Relaxed structures: BeCuGaSe3

Films of BeCuGaSe3 with (010) faces were cut to different thicknesses. Each has the bulk's composition, and bare surfaces. Indices refer to the conventional cell of the ordered crystal (Cm). The in-plane lattice was held at the bulk's, and all atoms relaxed.

BeCuGaSe3 (Cm), relaxed in PBEsol (GPAW):
{"group": "Cm", "cell": {"a": 12.69, "b": 3.836, "c": 5.458, "beta": 115.3}, "sites": [["Be", "2a", 0.3404, 0, 0.3441], ["Cu", "2a", 0.001, 0, 0.0024], ["Ga", "2a", 0.1707, 0.5, 0.6862], ["Se", "2a", 0.1775, 0, 0.4118], ["Se", "2a", 0.3402, 0.5, 0.1218], ["Se", "2a", 0.493, 0, 0.7392]]}

The (010) surface of BeCuGaSe3 (Cm), 3.8 Å film, relaxed in HSE06 (VASP):
12
Lattice="11.5254 0.0108 0 -0.0107 5.5062 0 0 0 14.9136" pbc="T T F"
Se 0.081 3.837 6.228
Se 3.674 3.922 6.397
Se 7.619 4.116 6.403
Be 1.842 3.004 7.149
Ga 9.595 3.05 7.127
Cu 5.699 2.926 7.213
Cu 11.467 0.179 7.701
Ga 3.837 0.292 7.786
Be 7.61 0.256 7.765
Se 9.442 1.175 8.516
Se 1.862 1.358 8.51
Se 5.849 1.089 8.686

The (010) surface of BeCuGaSe3 (Cm), 3.8 Å film, relaxed in PBEsol (GPAW):
12
Lattice="11.4731 -0.0003 0 -0.0159 5.4576 0 0 0 14.9136" pbc="T T F"
Se 0.099 3.818 6.11
Se 3.709 3.872 6.394
Se 7.513 4.049 6.465
Be 1.83 2.999 7.117
Ga 9.577 3.073 7.14
Cu 5.632 2.832 7.279
Cu 11.377 0.103 7.635
Ga 3.849 0.344 7.773
Be 7.575 0.27 7.796
Se 1.784 1.321 8.449
Se 9.453 1.143 8.519
Se 5.844 1.09 8.804

The (010) surface of BeCuGaSe3 (Cm), 3.8 Å film, relaxed in r2SCAN (VASP):
12
Lattice="11.511 0.0083 0 -0.0119 5.4822 0 0 0 14.9136" pbc="T T F"
Se 0.081 3.834 6.181
Se 3.702 3.902 6.39
Se 7.581 4.079 6.452
Be 1.842 3.001 7.118
Ga 9.598 3.056 7.14
Cu 5.666 2.885 7.239
Cu 11.428 0.148 7.674
Ga 3.848 0.311 7.774
Be 7.603 0.264 7.795
Se 9.464 1.165 8.524
Se 1.831 1.334 8.461
Se 5.842 1.097 8.732

The (010) surface of BeCuGaSe3 (Cm), 5.7 Å film, relaxed in HSE06 (VASP):
18
Lattice="11.5254 0.0108 0 -0.0107 5.5062 0 0 0 16.8273" pbc="T T F"
Se 0.11 3.994 6.228
Se 3.612 4.094 6.364
Se 7.657 4.293 6.44
Ga 9.596 3.084 6.855
Be 1.882 2.988 6.96
Cu 5.674 3.031 6.973
Se 5.809 1.151 8.414
Se 9.511 1.218 8.414
Se 1.823 1.369 8.414
Cu 11.5 5.195 8.414
Ga 3.8 5.336 8.414
Be 7.55 5.339 8.414
Be 1.882 2.988 9.868
Cu 5.674 3.031 9.855
Ga 9.596 3.084 9.972
Se 7.657 4.293 10.387
Se 3.612 4.094 10.463
Se 0.11 3.994 10.6

The (010) surface of BeCuGaSe3 (Cm), 5.7 Å film, relaxed in PBEsol (GPAW):
18
Lattice="11.4731 -0.0003 0 -0.0159 5.4576 0 0 0 16.8273" pbc="T T F"
Se 0.128 3.996 6.222
Se 3.609 4.032 6.346
Se 7.59 4.263 6.43
Ga 9.555 3.057 6.895
Be 1.866 2.951 6.988
Cu 5.654 3.069 7.044
Se 9.489 1.13 8.414
Se 5.786 1.175 8.414
Se 1.771 1.299 8.414
Cu 11.416 5.047 8.414
Ga 3.787 5.267 8.414
Be 7.502 5.28 8.414
Be 1.866 2.951 9.839
Cu 5.654 3.069 9.783
Ga 9.555 3.057 9.932
Se 7.59 4.263 10.397
Se 3.609 4.032 10.482
Se 0.128 3.996 10.605

The (010) surface of BeCuGaSe3 (Cm), 5.7 Å film, relaxed in r2SCAN (VASP):
18
Lattice="11.511 0.0083 0 -0.0119 5.4822 0 0 0 16.8273" pbc="T T F"
Se 0.112 3.997 6.232
Se 3.625 4.062 6.36
Se 7.63 4.263 6.434
Ga 9.586 3.073 6.868
Be 1.881 2.968 6.957
Cu 5.672 3.056 7.034
Se 5.796 1.161 8.414
Se 9.515 1.19 8.414
Se 1.804 1.34 8.414
Cu 11.462 5.136 8.414
Ga 3.796 5.305 8.414
Be 7.532 5.311 8.414
Cu 5.672 3.056 9.793
Be 1.881 2.968 9.87
Ga 9.586 3.073 9.96
Se 7.63 4.263 10.393
Se 3.625 4.062 10.467
Se 0.112 3.997 10.596

The (010) surface of BeCuGaSe3 (Cm), 7.7 Å film, relaxed in HSE06 (VASP):
24
Lattice="11.5254 0.0108 0 -0.0107 5.5062 0 0 0 18.7409" pbc="T T F"
Se 0.101 3.972 6.199
Se 3.612 4.068 6.312
Se 7.674 4.32 6.43
Cu 5.701 3.078 6.942
Be 1.857 3.042 7.03
Ga 9.606 3.144 7
Ga 3.794 5.453 8.223
Cu 11.486 5.319 8.269
Be 7.576 5.424 8.335
Se 5.812 1.224 8.409
Se 9.478 1.253 8.47
Se 1.849 1.424 8.48
Se 0.044 3.972 10.332
Se 3.71 4.001 10.271
Se 7.606 4.182 10.261
Be 1.818 2.666 10.406
Cu 5.728 2.561 10.472
Ga 9.562 2.705 10.518
Be 7.625 0.295 11.711
Ga 3.849 0.385 11.741
Cu 11.469 0.331 11.799
Se 1.917 1.561 12.311
Se 9.38 1.32 12.429
Se 5.869 1.225 12.542

The (010) surface of BeCuGaSe3 (Cm), 7.7 Å film, relaxed in PBEsol (GPAW):
24
Lattice="11.4731 -0.0003 0 -0.0159 5.4576 0 0 0 18.7409" pbc="T T F"
Se 0.136 3.974 6.153
Se 3.633 3.998 6.287
Se 7.603 4.291 6.437
Be 1.856 3.012 7.038
Cu 5.684 3.084 7.013
Ga 9.589 3.183 7.073
Cu 11.381 5.2 8.226
Ga 3.773 5.375 8.229
Se 5.783 1.246 8.444
Be 7.518 5.36 8.357
Se 9.45 1.198 8.467
Se 1.79 1.369 8.471
Se 3.705 3.926 10.274
Se 0.039 3.975 10.296
Se 7.519 4.097 10.27
Be 1.789 2.631 10.384
Cu 5.652 2.471 10.515
Ga 9.517 2.646 10.512
Be 7.6 0.283 11.703
Cu 11.428 0.355 11.728
Ga 3.861 0.455 11.667
Se 1.874 1.563 12.304
Se 9.378 1.269 12.454
Se 5.88 1.245 12.588

The (010) surface of BeCuGaSe3 (Cm), 7.7 Å film, relaxed in r2SCAN (VASP):
24
Lattice="11.511 0.0083 0 -0.0119 5.4822 0 0 0 18.7409" pbc="T T F"
Se 0.112 3.98 6.185
Se 3.641 4.031 6.306
Se 7.646 4.296 6.432
Be 1.864 3.022 7.014
Cu 5.708 3.077 6.981
Ga 9.607 3.165 7.022
Ga 3.789 5.417 8.224
Cu 11.434 5.269 8.255
Be 7.553 5.396 8.343
Se 5.796 1.238 8.424
Se 9.478 1.241 8.464
Se 1.824 1.394 8.463
Se 0.035 3.975 10.317
Se 3.716 3.978 10.277
Se 7.574 4.14 10.278
Be 1.803 2.651 10.398
Cu 5.684 2.523 10.486
Ga 9.55 2.68 10.517
Be 7.625 0.285 11.727
Ga 3.858 0.42 11.719
Cu 11.469 0.34 11.76
Se 1.896 1.551 12.309
Se 9.402 1.294 12.434
Se 5.874 1.243 12.556
